Relaxed structures: Fm-3m PbTe(100) on P2/c ZnWO4(111)

4 cells of PbTe(100) on 2 of ZnWO4(111), with [001] along [10-1]; the film is strained by +5.0% and +1.1% in the plane and −0.4% along its normal. The learned potential PET-MAD placed the film on the substrate, for up to three pairs of terminations. DFT then relaxed up to 6 Å on each side of the interface, with the rest of the substrate held and the rest of the film rigid, and the same atoms of each slab alone.

The interface (112 O, 28 Pb, 28 Te, 28 W and 28 Zn atoms), relaxed in r2SCAN+rVV10:
224
Lattice="6.7971 0 0 0.3482 13.2198 0 0 0 56" pbc="T T F"
O 1.477 5.177 7.029
O 5.05 11.787 7.029
O 1.612 1.672 7.894
O 5.185 8.282 7.894
O 6.174 3.363 7.971
O 2.949 9.973 7.971
O 4.915 1.088 8.396
O 1.69 7.698 8.396
W 6.748 1.79 8.559
W 1.76 5.603 8.641
O 3.626 6.224 8.555
W 3.524 8.4 8.559
W 5.333 12.213 8.641
O 0.401 12.834 8.555
Zn 5.168 5.016 8.729
Zn 1.943 11.626 8.729
Zn 3.259 2.14 8.915
Zn 6.832 8.749 8.915
O 6.781 5.888 9.303
O 3.556 12.497 9.303
O 2.137 3.988 9.411
O 5.709 10.598 9.411
O 4.613 3.623 10.057
O 1.388 10.233 10.057
O 0.216 1.984 10.299
O 3.789 8.594 10.299
O 2.879 1.577 10.773
O 6.451 8.187 10.773
O 1.833 6.398 10.907
O 5.406 13.008 10.907
Zn 1.628 3.274 11.324
Zn 5.201 9.884 11.324
O 4.971 6.003 11.399
W 6.864 6.542 11.4
O 1.747 12.613 11.399
W 3.64 13.152 11.4
O 6.828 4.478 11.667
O 3.604 11.088 11.667
Zn 6.658 0.627 11.825
W 4.974 3.938 11.785
Zn 3.434 7.237 11.825
W 1.749 10.548 11.785
O 3.156 4.148 12.293
O 6.728 10.758 12.293
O 5.282 2.303 12.432
O 2.057 8.913 12.432
O 1.135 1.973 12.929
O 4.707 8.583 12.929
O 3.483 0.231 13.148
O 0.258 6.841 13.148
O 2.921 6.532 13.671
O 6.493 13.142 13.671
O 5.027 4.66 13.788
O 1.802 11.27 13.788
Zn 4.814 1.545 14.279
O 1.377 4.329 14.349
W 3.202 4.873 14.292
Zn 1.589 8.155 14.279
O 4.949 10.938 14.349
W 6.774 11.483 14.292
O 3.24 2.772 14.625
O 6.813 9.382 14.625
W 1.415 2.227 14.682
Zn 6.6 5.555 14.696
W 4.988 8.837 14.682
Zn 3.376 12.165 14.696
O 6.387 2.44 15.187
O 3.163 9.05 15.187
O 1.696 0.569 15.303
O 5.269 7.178 15.303
O 4.359 0.259 15.826
O 1.135 6.869 15.826
O 3.483 5.127 16.045
O 7.055 11.737 16.045
O 6.145 4.818 16.568
O 2.921 11.428 16.568
O 1.454 2.947 16.684
O 5.027 9.557 16.684
O 4.601 2.615 17.245
W 6.426 3.16 17.189
Zn 4.814 6.441 17.175
O 1.377 9.225 17.245
W 3.202 9.77 17.189
Zn 1.589 13.051 17.175
O 6.465 1.058 17.522
O 3.24 7.668 17.522
W 4.64 0.513 17.579
Zn 3.028 3.841 17.592
W 1.415 7.123 17.579
Zn 6.6 10.451 17.592
O 2.815 0.726 18.083
O 6.387 7.336 18.083
O 1.696 5.465 18.2
O 5.269 12.075 18.2
O 4.359 5.155 18.723
O 1.135 11.765 18.723
O 6.707 3.413 18.942
O 3.483 10.023 18.942
O 2.573 3.104 19.464
O 6.145 9.714 19.464
O 4.679 1.233 19.581
O 1.454 7.843 19.581
O 1.028 0.901 20.142
W 2.854 1.446 20.086
Zn 1.241 4.728 20.072
O 4.601 7.511 20.142
W 6.426 8.056 20.086
Zn 4.814 11.338 20.072
O 6.465 5.954 20.419
O 3.24 12.564 20.419
Zn 6.252 2.127 20.489
W 4.64 5.409 20.475
Zn 3.028 8.737 20.489
W 1.415 12.019 20.475
O 2.815 5.622 20.98
O 6.387 12.232 20.98
O 4.921 3.751 21.097
O 1.696 10.361 21.097
O 0.786 3.442 21.619
O 4.359 10.052 21.619
O 3.141 1.696 21.832
O 6.692 8.294 21.839
O 5.798 1.409 22.346
O 2.557 7.979 22.359
O 4.683 6.13 22.498
O 1.44 12.738 22.474
Zn 1.187 9.632 22.945
Zn 4.51 3.012 22.983
W 2.865 6.346 23.005
O 4.573 12.453 23.014
W 6.402 12.963 22.961
O 1.051 5.773 23.062
O 2.952 4.242 23.328
Zn 2.64 0.381 23.418
W 1.105 3.692 23.352
W 4.558 10.316 23.373
O 6.412 10.856 23.364
Zn 6.219 7.001 23.465
O 6.132 3.865 23.92
O 2.747 10.569 23.86
O 1.456 2.043 23.98
O 4.806 8.672 23.988
O 0.715 8.294 24.472
O 4.098 1.703 24.583
O 6.384 0.042 24.687
O 3.122 6.601 24.776
O 5.829 6.195 25.327
O 4.617 11.162 25.33
O 1.273 4.389 25.424
O 2.423 12.933 25.387
Zn 1.049 1.4 25.866
W 6.272 4.592 26.005
Zn 4.154 7.956 26
W 2.864 11.252 25.979
O 4.415 3.988 26.132
Zn 2.855 5.185 26.248
W 0.646 8.874 26.174
O 2.659 9.3 26.216
Zn 6.151 12.043 26.155
W 4.369 1.963 26.317
O 6.301 2.511 26.319
O 0.859 10.864 26.289
O 5.702 9.089 26.425
O 2.657 2.116 26.893
O 4.874 0.344 26.965
O 0.895 7.584 27.338
O 3.315 11.517 27.629
O 6.648 4.954 27.663
Te 3.539 6.642 28.339
Pb 1.671 2.937 29.407
Pb 6.372 6.721 29.389
Pb 2.703 9.658 29.354
Te 1.453 13.207 29.434
Te 4.739 2.954 29.485
Te 5.683 9.794 29.602
Pb 5.149 13.143 29.602
Te 2.01 9.658 32.544
Te 1.559 3.077 32.613
Pb 5.029 3.06 32.616
Te 5.261 6.373 32.646
Pb 5.308 9.66 32.642
Pb 1.65 12.934 32.574
Pb 1.612 6.315 32.827
Te 5.273 12.985 32.754
Pb 1.701 3.068 35.896
Te 5.1 3.068 35.896
Te 1.788 6.373 35.896
Pb 5.187 6.373 35.896
Pb 1.875 9.678 35.896
Te 5.274 9.678 35.896
Te 1.962 12.983 35.896
Pb 5.361 12.983 35.896
Te 1.701 3.068 39.138
Pb 5.1 3.068 39.138
Pb 1.788 6.373 39.138
Te 5.187 6.373 39.138
Te 1.875 9.678 39.138
Pb 5.274 9.678 39.138
Pb 1.962 12.983 39.138
Te 5.361 12.983 39.138
Pb 1.701 3.068 42.38
Te 5.1 3.068 42.38
Te 1.788 6.373 42.38
Pb 5.187 6.373 42.38
Pb 1.875 9.678 42.38
Te 5.274 9.678 42.38
Te 1.962 12.983 42.38
Pb 5.361 12.983 42.38
Te 1.689 3.056 45.738
Te 5.175 6.361 45.738
Te 1.863 9.665 45.738
Te 5.349 12.97 45.738
Pb 5.124 3.067 45.818
Pb 1.812 6.371 45.818
Pb 5.298 9.676 45.818
Pb 1.987 12.981 45.818
Pb 1.708 3.081 48.774
Pb 5.194 6.386 48.774
Pb 1.882 9.691 48.774
Pb 5.368 12.995 48.774
Te 5.095 3.054 48.907
Te 1.783 6.359 48.907
Te 5.269 9.664 48.907
Te 1.957 12.969 48.907

The strained slab of Fm-3m PbTe(100) alone (28 Pb and 28 Te atoms), relaxed in r2SCAN+rVV10:
56
Lattice="6.7971 0 0 0.3482 13.2198 0 0 0 33.6" pbc="T T F"
Te 5.01 3.02 7.069
Te 1.7 6.325 7.067
Te 5.185 9.629 7.066
Te 1.873 12.934 7.067
Pb 1.921 3.123 7.205
Pb 5.406 6.434 7.204
Pb 2.095 9.732 7.204
Pb 5.58 13.044 7.204
Pb 5.21 3.079 10.18
Pb 1.894 6.381 10.179
Pb 5.384 9.689 10.178
Pb 2.071 12.991 10.178
Te 1.628 3.032 10.252
Te 5.11 6.334 10.251
Te 1.804 9.642 10.251
Te 5.289 12.947 10.251
Pb 1.746 3.068 13.549
Te 5.144 3.068 13.549
Te 1.833 6.373 13.549
Pb 5.231 6.373 13.549
Pb 1.92 9.678 13.549
Te 5.319 9.678 13.549
Te 2.007 12.983 13.549
Pb 5.405 12.983 13.549
Te 1.746 3.068 16.791
Pb 5.144 3.068 16.791
Pb 1.833 6.373 16.791
Te 5.231 6.373 16.791
Te 1.92 9.678 16.791
Pb 5.319 9.678 16.791
Pb 2.007 12.983 16.791
Te 5.405 12.983 16.791
Pb 1.746 3.068 20.034
Te 5.144 3.068 20.034
Te 1.833 6.373 20.034
Pb 5.231 6.373 20.034
Pb 1.92 9.678 20.034
Te 5.319 9.678 20.034
Te 2.007 12.983 20.034
Pb 5.405 12.983 20.034
Te 1.734 3.056 23.392
Te 5.22 6.361 23.392
Te 1.908 9.666 23.392
Te 5.394 12.971 23.392
Pb 5.168 3.067 23.471
Pb 1.857 6.372 23.471
Pb 5.343 9.677 23.471
Pb 2.031 12.982 23.471
Pb 1.753 3.081 26.428
Pb 5.238 6.386 26.428
Pb 1.927 9.691 26.428
Pb 5.412 12.996 26.428
Te 5.139 3.055 26.561
Te 1.828 6.36 26.561
Te 5.313 9.665 26.561
Te 2.002 12.97 26.561
